Relaxed structures: CaAgRhH6

In CaAgRhH6, one Rh atom in 4 was replaced by Mn, Ni or Ir. All runs used one cell of 36 atoms, in which the atoms and the lattice relaxed.

Mn substituting for Rh in CaAgRhH6 (F-43m), 1 in 4, spin-polarized, relaxed in r2SCAN (our DFT code):
{"group": "P-43m", "cell": {"a": 6.995}, "sites": [["Ag", "4e", 0.2532, 0.2532, 0.2532], ["Ca", "4e", 0.2502, 0.2502, 0.7498], ["H", "6f", 0, 0, 0.2638], ["H", "6g", 0.2671, 0.5, 0.5], ["H", "12h", 0, 0.2362, 0.5], ["Mn", "1b", 0.5, 0.5, 0.5], ["Rh", "3d", 0, 0, 0.5]]}

Mn substituting for Rh in CaAgRhH6 (F-43m), 1 in 4, spin-polarized, relaxed in PBEsol (our DFT code):
{"group": "P-43m", "cell": {"a": 6.884}, "sites": [["Ag", "4e", 0.2558, 0.2558, 0.2558], ["Ca", "4e", 0.2502, 0.2502, 0.7498], ["H", "6f", 0, 0, 0.2593], ["H", "6g", 0.2628, 0.5, 0.5], ["H", "12h", 0, 0.2409, 0.5], ["Mn", "1b", 0.5, 0.5, 0.5], ["Rh", "3d", 0, 0, 0.5]]}

Mn substituting for Rh in CaAgRhH6 (F-43m), 1 in 4, spin-polarized, relaxed in HSE06 (VASP):
{"group": "P-43m", "cell": {"a": 7.021}, "sites": [["Ag", "4e", 0.2479, 0.2479, 0.2479], ["Ca", "4e", 0.2521, 0.2521, 0.7479], ["H", "6f", 0, 0, 0.265], ["H", "6g", 0.267, 0.5, 0.5], ["H", "12h", 0, 0.2349, 0.5], ["Mn", "1b", 0.5, 0.5, 0.5], ["Rh", "3d", 0, 0, 0.5]]}

Ni substituting for Rh in CaAgRhH6 (F-43m), 1 in 4, relaxed in r2SCAN (our DFT code):
{"group": "P-43m", "cell": {"a": 6.96}, "sites": [["Ag", "4e", 0.2499, 0.2499, 0.2499], ["Ca", "4e", 0.251, 0.251, 0.749], ["H", "6f", 0, 0, 0.2624], ["H", "6g", 0.2784, 0.5, 0.5], ["H", "12h", 0, 0.2385, 0.5], ["Ni", "1b", 0.5, 0.5, 0.5], ["Rh", "3d", 0, 0, 0.5]]}

Ni substituting for Rh in CaAgRhH6 (F-43m), 1 in 4, relaxed in PBEsol (our DFT code):
{"group": "P-43m", "cell": {"a": 6.847}, "sites": [["Ag", "4e", 0.2559, 0.2559, 0.2559], ["Ca", "4e", 0.2498, 0.2498, 0.7502], ["H", "6f", 0, 0, 0.2579], ["H", "6g", 0.2724, 0.5, 0.5], ["H", "12h", 0, 0.2434, 0.5], ["Ni", "1b", 0.5, 0.5, 0.5], ["Rh", "3d", 0, 0, 0.5]]}

Ni substituting for Rh in CaAgRhH6 (F-43m), 1 in 4, relaxed in HSE06 (VASP):
{"group": "P-43m", "cell": {"a": 6.982}, "sites": [["Ag", "4e", 0.2502, 0.2502, 0.2502], ["Ca", "4e", 0.2503, 0.2503, 0.7497], ["H", "6f", 0, 0, 0.2638], ["H", "6g", 0.2794, 0.5, 0.5], ["H", "12h", 0, 0.2374, 0.5], ["Ni", "1b", 0.5, 0.5, 0.5], ["Rh", "3d", 0, 0, 0.5]]}

Ir substituting for Rh in CaAgRhH6 (F-43m), 1 in 4, relaxed in r2SCAN (our DFT code):
{"group": "P-43m", "cell": {"a": 7.026}, "sites": [["Ag", "4e", 0.2431, 0.2431, 0.2431], ["Ca", "4e", 0.2514, 0.2514, 0.7486], ["H", "6f", 0, 0, 0.2645], ["H", "6g", 0.2631, 0.5, 0.5], ["H", "12h", 0, 0.2351, 0.5], ["Ir", "1b", 0.5, 0.5, 0.5], ["Rh", "3d", 0, 0, 0.5]]}

Ir substituting for Rh in CaAgRhH6 (F-43m), 1 in 4, relaxed in PBEsol (our DFT code):
{"group": "P-43m", "cell": {"a": 6.922}, "sites": [["Ag", "4e", 0.2433, 0.2433, 0.2433], ["Ca", "4e", 0.251, 0.251, 0.749], ["H", "6f", 0, 0, 0.2601], ["H", "6g", 0.2584, 0.5, 0.5], ["H", "12h", 0, 0.2394, 0.5], ["Ir", "1b", 0.5, 0.5, 0.5], ["Rh", "3d", 0, 0, 0.5]]}

Ir substituting for Rh in CaAgRhH6 (F-43m), 1 in 4, relaxed in HSE06 (VASP):
{"group": "P-43m", "cell": {"a": 7.047}, "sites": [["Ag", "4e", 0.244, 0.244, 0.244], ["Ca", "4e", 0.2512, 0.2512, 0.7488], ["H", "6f", 0, 0, 0.2657], ["H", "6g", 0.2632, 0.5, 0.5], ["H", "12h", 0, 0.234, 0.5], ["Ir", "1b", 0.5, 0.5, 0.5], ["Rh", "3d", 0, 0, 0.5]]}
